Relaxed surfaces of GeSnO4 (I41md)

Miller indices refer to the conventional cell with roughly a = 6.5 Å, c = 6.0 Å. A slab's termination, or an adsorbate's site, needn't be the most stable one. Unless it was free, the lattice is the bulk crystal's, which may come from another functional.

A (100) slab (8 Ge, 32 O and 8 Sn atoms), relaxed in r2SCAN:
48
Lattice="6.0737 0 0 0 6.5061 0 0 0 26.569" pbc="T T F"
O 1.46 0 7.002
O 4.771 0 7.116
Sn 3.077 0 8.148
Ge 0.125 0 8.174
O 2.968 2.072 8.22
O 2.968 4.434 8.22
O 0.165 2.035 8.334
O 0.165 4.471 8.334
Sn 4.608 3.253 8.509
Ge 1.571 3.253 8.628
O 1.478 0 9.535
O 4.607 0 9.638
O 1.654 3.253 10.441
O 4.47 3.253 10.482
Sn 1.539 0 11.54
Ge 4.581 0 11.486
O 5.992 1.246 11.6
O 5.992 5.26 11.6
O 3.153 1.279 11.674
O 3.153 5.227 11.674
Sn 0.018 3.253 11.78
Ge 3.087 3.253 11.762
O 1.662 3.253 12.961
O 4.47 3.253 12.98
O 1.433 0 13.589
O 4.698 0 13.608
Ge 0.05 0 14.807
Sn 3.054 0 14.789
O 0.116 1.974 14.895
O 0.116 4.532 14.895
O 2.955 2.007 14.969
Sn 4.576 3.253 15.029
O 2.955 4.499 14.969
Ge 1.544 3.253 15.083
O 1.434 0 16.087
O 4.691 0 16.128
O 1.57 3.253 16.931
O 4.515 3.253 17.034
Ge 4.608 0 17.941
Sn 1.571 0 18.06
O 3.202 1.218 18.235
O 3.202 5.288 18.235
O 6.005 1.181 18.349
O 6.005 5.325 18.349
Sn 0.04 3.253 18.421
Ge 3.162 3.253 18.395
O 1.734 3.253 19.453
O 4.497 3.253 19.567

A (110) slab (6 Ge, 24 O and 6 Sn atoms), relaxed in r2SCAN:
36
Lattice="5.5125 0 0 -2.1664 5.0689 0 0 0 27.5702" pbc="T T F"
O 0.388 3.476 7.012
O 4.044 0.703 7.087
Sn -1.036 2.446 7.965
Ge 0.668 4.906 8.091
O -1.062 4.411 8.743
O 2.741 1.728 8.926
O 0.133 1.836 9.482
O 1.655 4.192 9.488
Ge 1.698 2.456 10.324
Sn 3.356 5.039 10.324
O 1.653 0.8 11.181
O 3.211 3.2 11.228
O 4.395 0.83 11.76
O 0.469 3.163 11.754
Ge 4.434 2.48 12.631
Sn 0.609 5.016 12.636
O 2.926 1.796 13.493
O -1.041 4.166 13.525
O 0.042 1.631 14.045
O 1.843 4.33 14.078
Sn 1.692 2.482 14.934
Ge 3.351 5.015 14.939
O 1.552 0.629 15.816
O 3.312 3.365 15.81
O 4.294 0.665 16.342
O 0.57 3.335 16.389
Sn 4.439 2.504 17.246
Ge 0.615 4.99 17.246
O 2.738 1.658 18.082
O -0.95 4.37 18.089
O 1.658 4.262 18.644
O 0.021 1.877 18.827
Ge 1.752 2.371 19.479
Sn -2.119 4.98 19.606
O 2.961 3.238 20.484
O 1.471 0.942 20.558

A (321) slab (12 Ge, 48 O and 12 Sn atoms), relaxed in r2SCAN with the first 28 atoms held:
72
Lattice="5.5125 0 0 -2.6598 13.4815 0 0 0 25.0427" pbc="T T F"
O -0.481 13.096 10.599
Ge 0.56 8.648 10.719
O 1.506 4.063 10.888
O 0.603 10.539 10.984
Sn 3.82 0.73 11.146
O 4.262 4.237 11.368
O -2.022 10.874 11.427
Sn -1.103 6.28 11.578
O -0.068 1.848 11.671
O -0.939 8.304 11.774
Ge -0.523 11.815 12.016
O 2.688 2.036 12.188
O 1.686 8.331 12.329
Ge 2.727 3.883 12.448
O 1.012 12.78 12.617
O 2.769 5.774 12.713
Sn 3.327 9.447 12.876
O -1.744 12.954 13.098
O 0.144 6.11 13.156
Sn 1.064 1.515 13.308
O -0.562 10.565 13.401
O 1.227 3.54 13.504
Ge 1.644 7.05 13.746
O 2.195 10.753 13.918
O 3.852 3.566 14.059
Ge 2.233 12.6 14.178
O 3.179 8.015 14.347
O 4.935 1.01 14.443
O 3.601 8.957 7.197
O 2.254 0.455 7.793
O 2.564 4.215 7.812
O 1.845 6.987 7.86
Sn -0.513 10.147 7.888
O 1.169 11.039 7.983
Sn 2.517 2.391 8.298
Ge 3.138 7.9 8.641
O -1.685 11.644 8.591
O -0.056 4.301 8.927
Ge -1.516 13.443 9.134
Sn 1.57 5.459 9.163
O -0.632 8.785 9.307
O 0.938 1.805 9.372
O 3.91 2.144 9.681
O 2.148 9.01 9.738
O 3.346 6.494 9.821
Sn 2.195 11.053 9.759
O 2.328 13.081 9.868
Ge -0.062 3.19 10.325
O 0.58 6.786 10.478
Sn -0.039 4.667 14.564
O 0.435 8.198 14.917
O 2.213 1.377 14.981
O 1.616 5.836 15.152
Sn 0.632 10.281 15.161
O 0.71 12.299 15.266
Ge 3.852 2.166 15.482
O -2.103 12.398 15.615
O -1.055 5.956 15.747
Ge -1.21 7.825 15.78
O -0.046 3.224 16.017
O -1.07 9.689 16.162
O 2.862 3.523 16.447
Sn 2.179 0.031 16.625
Sn 2.708 5.575 16.815
O 1.833 10.255 16.834
Ge -2.155 11.046 16.793
O 3.867 1.064 16.895
Ge 1.287 3.059 17.229
O 3.221 7.481 17.186
O 1.216 1.454 17.794
O -1.031 11.921 17.81
O 1.313 4.69 17.987

A (211) slab (8 Ge, 32 O and 8 Sn atoms), relaxed in r2SCAN with the first 18 atoms held:
48
Lattice="5.5125 0 0 -0.4934 8.8868 0 0 0 24.7319" pbc="T T F"
Sn 3.82 2.57 10.622
O -0.068 3.769 10.919
O 2.769 7.823 11.178
Ge 2.727 5.916 11.286
O 2.688 4.054 11.39
O 0.144 8.238 11.547
Ge 2.137 0.388 11.942
O 3.672 1.452 12.344
O 1.227 5.785 12.388
Sn 1.064 3.761 12.59
O 0.916 1.717 12.781
O 3.852 5.919 12.927
Sn -0.019 7.12 13.246
O 1.605 8.319 13.543
O 4.935 3.486 13.802
Ge 4.893 1.579 13.91
O 4.361 8.604 14.014
O 2.311 3.901 14.171
O 2.527 5.406 6.708
O 2.245 1.697 7.359
Sn 2.5 3.671 7.503
O -0.016 5.759 7.857
Sn 1.692 6.801 8.013
O 3.224 7.952 8.192
O 0.484 8.456 8.563
O 0.934 3.309 8.674
Ge 1.155 1.388 8.79
O 3.904 3.715 8.905
Ge -0.069 4.805 9.372
O 5.022 1.23 9.632
O 1.598 5.767 9.781
Sn 4.361 8.058 9.819
O 2.199 1.365 10.297
O 4.304 6.051 10.255
Ge 3.832 4.826 14.55
O -0.147 5.993 14.953
O 3.394 1.491 15.07
O 2.715 6.329 15.3
Sn 2.82 8.378 15.298
O 0.573 1.633 15.365
Sn 2.196 2.922 16.101
Ge 1.178 5.991 16.134
O 3.832 4.058 16.182
O 1.156 7.849 16.498
Ge 0.556 0.486 16.757
O 1.152 4.525 16.989
O 4.057 8.598 16.952
O 1.704 1.533 17.563
